Relaxed point defects in Mg2GeO4 (Fd-3m)

Each is one defect in a periodic cell, named by the atoms that it adds and removes. Nearby atoms may have rearranged, and its site needn't be the most stable one. Unless it was free, the lattice is the bulk crystal's, which may come from another functional.

Ca in place of one Ge atom (CaGe11Mg24O48, charge -2), loosely relaxed in r2SCAN:
84
Lattice="8.2476 -4.1238 4.1238 8.2476 4.1238 -4.1238 4.1238 8.2476 4.1238" pbc="T T T"
O 10.108 5.981 -2.271
O 8.225 4.079 -2.094
Mg 10.284 4.11 -2.091
Mg 4.131 2.065 -2.047
O 6.161 2.09 -2.012
Ge 7.228 3.09 -1.02
Ca 11.334 7.213 -1.025
O 6.188 -0.002 0.012
Mg 8.243 0.01 -0.007
O 10.291 0.04 0.017
O 4.118 2.071 -0.008
O 8.265 2.051 0.02
Mg 10.304 2.076 -0.002
O 12.366 2.06 -0.009
Mg 4.151 4.147 -0.002
O 10.313 4.106 -0.003
Mg 12.399 4.117 0.017
O 14.478 4.077 0
O 6.232 4.155 -0.021
Mg 6.193 6.185 0.001
O 8.242 6.196 -0.01
Mg 14.457 6.162 0.024
O 12.365 10.317 -0.009
O 12.591 5.983 0.203
O 10.106 8.458 0.206
Ge 5.142 1.047 1.044
Ge 13.407 1.034 1.034
Ge 9.29 5.17 1.015
Ge 13.39 9.266 1.016
O 4.329 4.32 1.866
O 8.257 0.004 2.034
Mg 16.488 2.035 2.029
Mg 6.202 4.148 2.038
Mg 4.152 6.188 2.039
O 6.232 6.208 2.031
O 10.308 -2.048 2.057
O 4.124 -0.023 2.061
Mg 10.307 0.007 2.066
O 12.36 0.012 2.069
O 6.214 2.06 2.061
Mg 8.246 2.063 2.063
O 10.292 2.058 2.052
O 14.441 2.068 2.061
O 8.263 4.12 2.066
O 12.387 4.096 2.089
Mg 14.439 4.131 2.055
O 16.481 4.119 2.067
O 10.313 6.189 2.079
Mg 12.399 6.169 2.069
O 14.477 6.186 2.109
O 12.371 8.249 2.085
O 8.225 8.28 2.107
Mg 10.284 8.277 2.077
O 16.504 8.276 2.058
O 14.436 10.298 2.065
Ge 7.219 -1.051 3.053
Ge 11.326 3.095 3.091
Ge 7.228 7.206 3.097
Ge 15.466 7.257 3.112
O 8.219 -2.106 4.057
Mg 10.288 -2.095 4.109
O 10.306 0 4.1
O 8.26 2.066 4.12
O 12.385 2.093 4.093
O 6.214 4.125 4.126
Mg 8.246 4.122 4.123
O 10.292 4.134 4.128
O 14.441 4.125 4.117
O 8.265 6.166 4.135
Mg 10.304 6.188 4.11
O 12.366 6.195 4.126
Mg 4.131 8.233 4.121
O 6.161 8.198 4.096
O 18.555 8.252 4.11
Mg 16.487 4.158 4.151
Mg 18.535 6.201 4.157
O 16.466 6.253 4.169
Ge 9.291 1.016 5.17
Ge 13.406 5.152 5.152
O 10.292 6.168 6.146
O 10.306 2.086 6.187
Mg 10.307 4.12 6.179
O 12.36 4.117 6.174
Mg 8.243 6.192 6.176

Ca in place of one Ge atom (CaGe11Mg24O48, atomic moments summing to 1.7 μB), loosely relaxed in r2SCAN:
84
Lattice="8.2476 -4.1238 4.1238 8.2476 4.1238 -4.1238 4.1238 8.2476 4.1238" pbc="T T T"
O 10.129 5.979 -2.272
O 8.219 4.069 -2.104
Mg 10.26 4.063 -2.08
O 6.148 2.074 -2.027
Ge 7.224 3.079 -1.026
Ca 11.379 7.194 -1.007
O 6.178 0.003 0.027
Mg 8.239 0.009 0.005
O 10.282 0.033 0.007
O 12.357 2.048 -0.016
O 4.1 2.096 0.035
O 8.252 2.051 0.019
Mg 10.301 2.065 0.001
O 10.328 4.114 -0.011
Mg 12.415 4.063 0.011
O 14.481 4.077 0.015
O 6.227 4.156 -0.026
Mg 14.504 6.137 0.049
O 8.291 6.215 -0.03
O 12.348 10.276 -0.033
O 12.595 5.961 0.223
O 10.128 8.461 0.205
Ge 13.402 1.036 1.026
Ge 9.307 5.162 1.023
Ge 13.391 9.251 1.021
Ge 5.144 1.041 1.059
O 4.349 4.323 1.864
O 8.252 0.012 2.044
Mg 16.45 2.015 2.003
O 10.296 2.062 2.05
Mg 6.253 4.158 2.029
O 6.229 6.213 2.03
O 16.499 8.266 2.05
O 10.307 -2.041 2.05
Mg 12.359 -2.044 2.071
O 4.092 -0.003 2.068
Mg 10.302 0.013 2.058
O 12.359 0.008 2.056
O 6.184 2.076 2.09
Mg 8.251 2.06 2.067
O 14.435 2.068 2.061
O 8.274 4.122 2.064
O 12.397 4.113 2.073
Mg 14.457 4.123 2.063
O 16.539 4.096 2.091
O 10.329 6.197 2.07
Mg 12.415 6.175 2.122
O 14.48 6.171 2.109
O 12.34 8.242 2.065
O 8.22 8.291 2.117
Mg 10.26 8.265 2.122
O 14.425 10.282 2.059
Ge 7.216 -1.049 3.054
Ge 11.321 3.104 3.082
Ge 7.224 7.212 3.107
Ge 15.464 7.256 3.111
O 8.221 -2.1 4.068
Mg 10.261 -2.079 4.065
O 10.329 -0.005 4.113
Mg 12.405 0.052 4.071
O 8.275 2.064 4.122
O 12.392 2.102 4.084
Mg 14.451 2.073 4.113
O 6.184 4.097 4.11
Mg 8.251 4.119 4.125
O 10.296 4.137 4.124
O 14.435 4.125 4.118
O 8.253 6.168 4.135
Mg 10.301 6.185 4.12
O 12.357 6.203 4.137
Mg 18.509 6.246 4.14
O 6.149 8.212 4.113
O 18.555 8.26 4.103
Mg 16.45 4.182 4.172
O 16.468 6.243 4.162
Ge 9.307 1.025 5.162
Ge 13.402 5.161 5.15
Mg 12.405 2.116 6.134
O 10.329 2.074 6.19
Mg 10.302 4.128 6.173
O 12.359 4.131 6.178
Mg 8.239 6.181 6.178
O 10.282 6.179 6.153
Mg 12.359 4.115 8.23

Ca in place of one Ge atom (CaGe11Mg24O48, charge +2), loosely relaxed in r2SCAN:
84
Lattice="8.2476 -4.1238 4.1238 8.2476 4.1238 -4.1238 4.1238 8.2476 4.1238" pbc="T T T"
Mg 10.322 4.044 -2.082
O 8.287 4.139 -2.102
O 10.337 2.064 -2.028
Mg 12.406 2.064 -2.036
O 9.825 6.727 -1.503
Ge 7.257 3.099 -1.045
Ca 11.693 7.671 -0.566
O 6.246 4.157 -0.059
O 2.066 -0.001 0.005
Mg 8.266 -0.002 0.038
O 10.305 0.016 0.006
O 14.448 0.119 0.014
O 8.262 2.042 -0.017
O 4.144 2.06 -0.007
Mg 10.303 2.086 0.029
O 12.327 2.088 -0.008
Mg 12.382 4.11 0.03
O 14.494 4.069 0.044
O 10.284 4.17 -0.043
Mg 14.518 6.138 0.05
O 8.202 6.258 0.035
O 12.291 10.238 0.009
O 6.203 0.011 0.123
O 12.621 5.976 0.214
Ge 13.339 1.08 1.043
Ge 9.293 5.19 1.035
Ge 5.167 1.086 1.118
Ge 13.438 9.306 1.071
O 4.369 4.333 1.852
O 2.628 2.01 1.977
Mg 16.266 2.02 2.016
Mg 6.267 4.162 2.017
O 6.247 6.241 2.037
O 10.303 6.326 1.999
O 8.284 8.304 2.048
O 12.274 8.253 1.978
O 10.307 10.308 2.043
O 6.201 -2.067 2.073
Mg 12.365 -2.023 2.076
O 4.118 -0.001 2.089
O 8.279 0.004 2.077
Mg 10.302 0.021 2.079
O 12.347 -0.003 2.059
O 6.233 2.104 2.108
Mg 8.259 2.064 2.076
O 10.28 2.056 2.056
O 14.342 2.103 2.102
O 8.288 4.144 2.077
O 12.316 4.123 2.085
Mg 14.339 4.134 2.07
O 16.466 4.161 2.142
Mg 12.39 6.155 2.111
O 14.487 6.165 2.128
O 16.523 8.258 2.083
Mg 10.253 8.333 2.339
Ge 7.252 -1.045 3.099
Ge 11.289 3.102 3.102
Ge 7.258 7.238 3.101
Ge 15.488 7.236 3.124
Mg 10.316 -2.086 4.025
Mg 12.389 0.023 4.104
O 12.318 2.081 4.119
Mg 14.337 2.071 4.128
O 6.168 4.132 4.134
Mg 8.244 4.137 4.143
O 14.325 4.12 4.119
O 8.271 6.202 4.143
O 12.335 6.221 4.126
O 8.302 -2.073 4.159
O 10.307 -0.043 4.165
O 8.295 2.077 4.153
O 10.283 4.152 4.151
Mg 16.245 4.188 4.185
Mg 10.309 6.192 4.153
O 16.535 6.176 4.17
Mg 18.503 6.452 4.192
Ge 9.302 1.028 5.185
Ge 13.345 5.18 5.163
Mg 12.392 2.108 6.148
Mg 10.311 4.142 6.183
O 12.345 4.132 6.215
O 14.437 6.192 6.157
O 10.318 1.997 6.317
Mg 12.396 4.137 8.229

Ca in place of one Ge atom (CaGe11Mg24O48, charge +4, atomic moments summing to 1.7 μB), loosely relaxed in r2SCAN:
84
Lattice="8.2476 -4.1238 4.1238 8.2476 4.1238 -4.1238 4.1238 8.2476 4.1238" pbc="T T T"
Mg 10.314 4.026 -2.081
O 8.288 4.133 -2.095
O 10.828 6.14 -2.096
O 10.344 2.054 -2.027
Mg 12.405 2.055 -2.031
O 9.807 6.737 -1.5
Ge 7.254 3.099 -1.045
Ca 11.602 7.78 -0.484
O 2.069 -0.007 0.015
O 14.458 0.115 0.004
O 8.259 2.045 -0.015
O 4.125 2.063 0.003
Mg 10.304 2.073 0.029
O 12.321 2.069 -0.014
O 14.491 4.077 0.045
O 6.242 4.164 -0.049
O 10.33 4.193 -0.038
O 8.238 6.256 0.02
O 12.287 10.206 0
O 6.198 0.02 0.141
Mg 8.255 -0.001 0.057
Mg 12.413 4.038 0.084
O 12.621 6.009 0.173
Ge 13.342 1.065 1.029
Ge 9.319 5.187 1.042
Ge 5.159 1.1 1.113
Ge 13.448 9.306 1.071
O 4.297 4.305 1.83
O 12.264 8.213 1.918
O 12.346 -0.019 2.034
Mg 16.243 1.998 1.995
Mg 6.332 4.222 1.992
O 6.259 6.252 2.03
O 10.324 6.339 1.986
O 8.283 8.306 2.046
O 10.297 10.312 2.049
O 6.186 -2.061 2.085
Mg 12.347 -2.033 2.054
O 8.267 0.025 2.093
Mg 10.299 0.011 2.062
O 4.117 0.062 2.148
O 10.296 2.047 2.059
Mg 8.278 2.074 2.069
O 14.328 2.101 2.095
O 6.183 2.176 2.103
O 8.312 4.148 2.079
O 12.32 4.114 2.1
Mg 14.346 4.128 2.069
O 16.499 4.148 2.138
O 14.426 6.169 2.074
O 16.514 8.236 2.064
Mg 12.355 6.117 2.183
Mg 10.236 8.345 2.362
Ge 7.25 -1.049 3.104
Ge 11.292 3.083 3.119
Ge 7.266 7.247 3.106
Ge 15.459 7.234 3.098
Mg 10.308 -2.098 4.008
Mg 12.425 0.003 4.024
Mg 8.271 -4.104 4.112
Mg 6.328 1.992 4.141
Mg 14.341 2.084 4.113
O 6.125 4.122 4.084
Mg 8.266 4.139 4.14
O 14.321 4.127 4.109
O 12.323 6.229 4.148
O 16.51 6.175 4.133
O 14.404 8.253 4.108
O 8.304 -2.069 4.16
O 10.346 -0.058 4.176
O 8.319 2.073 4.154
O 12.328 2.051 4.152
O 10.299 4.145 4.161
Mg 16.236 4.197 4.193
O 8.268 6.206 4.154
Mg 10.303 6.194 4.18
Mg 18.482 6.465 4.201
Ge 9.334 1.018 5.172
Ge 13.346 5.186 5.168
Mg 12.459 2.172 6.17
Mg 10.317 4.146 6.189
O 12.35 4.144 6.224
O 14.438 6.195 6.154
O 10.382 1.923 6.335

Ca in place of one Ge atom (CaGe11Mg24O48, charge -1, atomic moments summing to 0.9 μB), loosely relaxed in r2SCAN:
84
Lattice="8.2476 -4.1238 4.1238 8.2476 4.1238 -4.1238 4.1238 8.2476 4.1238" pbc="T T T"
O 10.113 5.978 -2.267
O 8.227 4.079 -2.096
Mg 10.279 4.086 -2.082
Mg 4.124 2.068 -2.049
O 6.158 2.079 -2.025
Ge 7.226 3.084 -1.027
Ca 11.345 7.218 -1.043
O 6.186 -0.002 0.019
Mg 8.242 0.01 0
O 10.288 0.035 0.013
O 4.111 2.075 0.002
O 8.258 2.052 0.02
Mg 10.303 2.07 0
O 12.363 2.055 -0.011
O 10.322 4.11 -0.005
Mg 12.408 4.091 0.01
O 14.477 4.08 0.008
O 6.23 4.155 -0.025
Mg 14.477 6.15 0.036
Mg 6.201 6.191 -0.004
O 8.269 6.206 -0.018
O 12.357 10.307 -0.012
O 12.578 5.981 0.206
O 10.119 8.449 0.204
Ge 5.139 1.041 1.044
Ge 13.405 1.034 1.03
Ge 9.3 5.167 1.02
Ge 13.386 9.265 1.021
O 4.337 4.334 1.853
O 8.253 0.01 2.041
Mg 16.466 2.028 2.019
Mg 6.233 4.157 2.03
O 6.231 6.212 2.031
O 10.309 -2.046 2.054
O 4.114 -0.018 2.065
Mg 10.304 0.008 2.062
O 12.359 0.008 2.06
O 6.187 2.072 2.075
Mg 8.244 2.062 2.065
O 10.293 2.059 2.054
O 14.436 2.069 2.063
O 8.27 4.122 2.065
O 12.39 4.102 2.084
Mg 14.447 4.127 2.06
O 16.506 4.11 2.077
O 10.322 6.191 2.077
Mg 12.407 6.176 2.096
O 14.477 6.179 2.106
O 12.361 8.245 2.08
O 8.227 8.282 2.107
Mg 10.278 8.268 2.099
O 16.5 8.27 2.052
O 14.433 10.29 2.064
Ge 7.218 -1.05 3.056
Ge 11.323 3.095 3.092
Ge 7.227 7.213 3.102
Ge 15.465 7.254 3.112
O 8.223 -2.102 4.065
Mg 10.281 -2.085 4.089
O 10.317 -0.002 4.107
Mg 12.405 0.017 4.088
O 8.263 2.065 4.121
O 12.389 2.087 4.099
O 6.187 4.111 4.114
Mg 8.244 4.121 4.124
O 10.293 4.133 4.127
O 14.437 4.124 4.118
O 8.258 6.166 4.134
Mg 10.303 6.186 4.117
O 12.363 6.198 4.131
Mg 18.527 6.22 4.147
Mg 4.123 8.235 4.118
O 6.157 8.21 4.107
O 18.556 8.255 4.108
Mg 16.468 4.169 4.16
O 16.471 6.245 4.165
Ge 9.296 1.021 5.166
Ge 13.405 5.156 5.152
O 10.317 2.08 6.188
Mg 12.405 2.098 6.169
Mg 10.304 4.124 6.178
O 12.359 4.126 6.178
Mg 8.242 6.187 6.176
O 10.288 6.173 6.152

Ca in place of one Ge atom (CaGe11Mg24O48, charge +1, atomic moments summing to 0.8 μB), loosely relaxed in r2SCAN:
84
Lattice="8.2476 -4.1238 4.1238 8.2476 4.1238 -4.1238 4.1238 8.2476 4.1238" pbc="T T T"
O 10.155 5.961 -2.262
Mg 10.246 4.017 -2.068
O 8.224 4.079 -2.107
O 6.147 2.056 -2.04
Ca 11.501 7.179 -1.05
Ge 7.228 3.071 -1.039
O 8.355 6.244 -0.056
O 6.178 -0.004 0.036
Mg 8.238 0.005 0.011
O 10.28 0.026 0.005
O 14.432 0.026 -0.019
O 8.246 2.045 0.015
O 12.35 2.048 -0.014
O 4.073 2.076 0.041
Mg 10.297 2.056 0.008
Mg 12.419 4.046 0.019
O 10.328 4.111 -0.013
O 14.488 4.072 0.02
O 6.246 4.161 -0.047
O 12.321 10.281 -0.011
Mg 14.504 6.126 0.059
O 10.196 8.434 0.192
O 12.593 5.937 0.257
Ge 13.396 1.041 1.027
Ge 9.322 5.156 1.033
Ge 13.376 9.259 1.024
Ge 5.136 1.032 1.051
O 4.335 4.371 1.833
O 8.249 0.018 2.048
Mg 16.419 2.004 1.978
Mg 6.255 4.182 1.996
O 6.254 6.236 2.023
O 16.494 8.264 2.044
Mg 12.358 -2.042 2.071
O 4.076 0.011 2.077
Mg 10.301 0.016 2.054
O 12.36 0.004 2.055
O 6.142 2.095 2.093
Mg 8.235 2.062 2.066
O 10.283 2.059 2.055
O 14.428 2.077 2.065
O 8.266 4.128 2.058
O 12.388 4.101 2.086
Mg 14.451 4.128 2.061
O 16.583 4.084 2.109
O 10.324 6.2 2.08
Mg 12.418 6.17 2.141
O 14.49 6.167 2.116
O 12.319 8.235 2.051
O 8.232 8.293 2.101
O 14.424 10.267 2.063
Mg 16.484 10.3 2.059
Mg 10.25 8.253 2.157
Ge 7.217 -1.049 3.051
Ge 11.302 3.096 3.092
Ge 7.236 7.227 3.112
Ge 15.468 7.257 3.114
Mg 10.242 -2.063 4.029
O 8.228 -2.096 4.071
O 10.337 -0.007 4.121
Mg 12.425 0.031 4.057
O 8.268 2.062 4.125
O 12.386 2.093 4.095
Mg 14.448 2.077 4.11
O 6.132 4.09 4.084
Mg 8.237 4.12 4.122
O 10.283 4.134 4.128
O 14.432 4.123 4.113
O 8.245 6.171 4.141
Mg 10.298 6.177 4.13
O 12.352 6.203 4.139
Mg 18.496 6.28 4.13
O 6.148 8.229 4.126
Mg 16.423 4.205 4.181
O 16.481 6.234 4.16
Ge 13.398 5.162 5.147
Ge 9.319 1.037 5.159
O 10.333 2.081 6.197
Mg 12.42 2.136 6.158
Mg 10.3 4.136 6.173
O 12.362 4.137 6.184
O 10.276 6.184 6.158
O 14.437 6.207 6.162
Mg 12.353 4.119 8.232

Ca in place of one Ge atom (CaGe11Mg24O48, charge +3, atomic moments summing to 2.6 μB), loosely relaxed in r2SCAN:
84
Lattice="8.2476 -4.1238 4.1238 8.2476 4.1238 -4.1238 4.1238 8.2476 4.1238" pbc="T T T"
O 8.289 4.14 -2.098
Mg 10.328 4.054 -2.078
O 10.339 2.068 -2.029
O 9.904 6.738 -1.462
Ge 7.257 3.098 -1.052
Ca 11.666 7.754 -0.494
O 6.242 4.15 -0.055
O 10.285 0.016 0.002
O 14.457 0.124 0.005
O 8.242 2.038 -0.008
O 4.166 2.079 -0.013
Mg 10.293 2.081 0.027
O 12.319 2.059 -0.015
Mg 12.404 4.03 0.017
O 14.485 4.066 0.042
O 10.298 4.166 -0.038
O 12.279 10.205 -0.015
O 6.204 0.008 0.126
Mg 8.256 0.002 0.058
Mg 14.569 6.11 0.078
O 8.173 6.259 0.055
O 12.61 5.933 0.162
Ge 13.355 1.081 1.038
Ge 9.28 5.197 1.01
Ge 5.148 1.068 1.11
Ge 13.452 9.321 1.069
O 4.346 4.343 1.851
O 12.266 8.238 1.929
O 10.316 -2.045 2.046
O 12.356 -0.008 2.04
O 2.634 2.007 1.967
Mg 6.312 4.132 1.988
O 10.335 6.331 1.958
O 10.308 10.302 2.034
Mg 4.16 -2.071 2.08
O 6.201 -2.064 2.077
Mg 12.358 -2.031 2.07
O 4.123 -0.018 2.095
O 8.287 0.01 2.099
Mg 10.314 0.022 2.078
Mg 16.303 2.044 2.051
O 6.182 2.093 2.148
Mg 8.272 2.059 2.085
O 10.293 2.058 2.052
O 14.358 2.104 2.096
O 8.299 4.136 2.075
Mg 14.373 4.137 2.069
O 12.338 4.158 2.06
O 16.448 4.164 2.147
O 6.173 6.196 2.053
O 14.442 6.186 2.116
O 16.509 8.246 2.067
O 8.256 8.285 2.057
Mg 12.401 6.168 2.173
Mg 10.229 8.333 2.353
Ge 7.258 -1.051 3.111
Ge 11.29 3.119 3.083
Ge 7.227 7.212 3.097
Ge 15.47 7.24 3.122
Mg 10.333 -2.085 4.032
Mg 12.439 0.044 4.034
Mg 8.267 -4.094 4.114
O 12.33 2.102 4.092
Mg 14.357 2.077 4.123
O 6.121 4.109 4.102
Mg 8.255 4.13 4.134
O 14.316 4.129 4.126
O 10.294 4.16 4.144
O 8.261 6.188 4.128
O 12.326 6.233 4.146
O 6.187 8.24 4.126
O 8.318 -2.061 4.177
O 10.359 -0.031 4.21
O 8.311 2.074 4.156
Mg 16.237 4.183 4.184
Mg 10.304 6.195 4.159
O 16.515 6.177 4.164
Mg 18.478 6.475 4.194
Ge 9.288 1.014 5.212
Ge 13.346 5.195 5.176
Mg 12.36 2.169 6.115
Mg 10.305 4.153 6.183
O 12.339 4.153 6.223
O 10.32 1.982 6.332
